Relaxed crystal structures

Cu2HgGeS4 (Pc), relaxed in HSE06:
{"group": "Pc", "cell": {"a": 6.352, "b": 6.685, "c": 9.938, "beta": 129.8}, "sites": [["Cu", "2a", 0, 0.1525, 0], ["Cu", "2a", 0.245, 0.323, 0.7523], ["Hg", "2a", 0.7356, 0.3293, 0.246], ["Ge", "2a", 0.4988, 0.1698, 0.4992], ["S", "2a", 0.1643, 0.1638, 0.5161], ["S", "2a", 0.3457, 0.3389, 0.2556], ["S", "2a", 0.6167, 0.1384, 0.9834], ["S", "2a", 0.8717, 0.3109, 0.7436]]}

Cu2ZnSiS4 (Pc), relaxed in HSE06:
{"group": "Pc", "cell": {"a": 6.147, "b": 6.415, "c": 9.655, "beta": 129.48}, "sites": [["Cu", "2a", 0, 0.1521, 0], ["Cu", "2a", 0.245, 0.3281, 0.7504], ["Zn", "2a", 0.7459, 0.3246, 0.2458], ["Si", "2a", 0.5023, 0.1742, 0.4986], ["S", "2a", 0.1571, 0.1779, 0.5016], ["S", "2a", 0.3783, 0.3277, 0.2612], ["S", "2a", 0.6182, 0.1389, 0.9954], ["S", "2a", 0.8554, 0.3263, 0.7361]]}

Li2ZnSnS4 (Pc), relaxed in HSE06:
{"group": "Pc", "cell": {"a": 6.398, "b": 6.748, "c": 10.221, "beta": 128.7}, "sites": [["Li", "2a", 0, 0.1625, 0], ["Li", "2a", 0.2525, 0.3341, 0.7531], ["Zn", "2a", 0.7475, 0.3264, 0.2503], ["Sn", "2a", 0.4989, 0.1724, 0.502], ["S", "2a", 0.1182, 0.1793, 0.497], ["S", "2a", 0.3818, 0.3273, 0.2535], ["S", "2a", 0.6247, 0.164, 0.0073], ["S", "2a", 0.8648, 0.3427, 0.7476]]}

Ag2ZnSnS4 (Pc), relaxed in HSE06:
{"group": "Pc", "cell": {"a": 6.627, "b": 6.879, "c": 10.541, "beta": 128.96}, "sites": [["Ag", "2a", 0, 0.1602, 0], ["Ag", "2a", 0.2493, 0.3351, 0.7504], ["Zn", "2a", 0.7531, 0.3216, 0.2485], ["Sn", "2a", 0.5057, 0.177, 0.5011], ["S", "2a", 0.1283, 0.1885, 0.487], ["S", "2a", 0.4075, 0.3182, 0.2596], ["S", "2a", 0.6261, 0.1571, 0.0129], ["S", "2a", 0.8537, 0.3504, 0.7412]]}

Ag2CdSiS4 (Pc), relaxed in HSE06:
{"group": "Pc", "cell": {"a": 6.596, "b": 6.84, "c": 10.348, "beta": 129.26}, "sites": [["Ag", "2a", 0, 0.1465, 0], ["Ag", "2a", 0.2353, 0.3185, 0.7519], ["Cd", "2a", 0.7341, 0.3163, 0.2408], ["Si", "2a", 0.4951, 0.1821, 0.496], ["S", "2a", 0.1726, 0.1886, 0.4962], ["S", "2a", 0.3829, 0.3232, 0.2751], ["S", "2a", 0.6063, 0.1107, 0.9953], ["S", "2a", 0.8187, 0.3247, 0.7179]]}

Ag2CdSiTe4 (Pc), relaxed in HSE06:
{"group": "Pc", "cell": {"a": 7.375, "b": 7.701, "c": 11.577, "beta": 129.36}, "sites": [["Ag", "2a", 0, 0.148, 0], ["Ag", "2a", 0.2395, 0.3253, 0.7553], ["Cd", "2a", 0.7347, 0.3173, 0.2434], ["Si", "2a", 0.4961, 0.1775, 0.499], ["Te", "2a", 0.1585, 0.1831, 0.5038], ["Te", "2a", 0.3703, 0.3284, 0.2647], ["Te", "2a", 0.6114, 0.1284, 0.9936], ["Te", "2a", 0.8406, 0.3273, 0.7332]]}
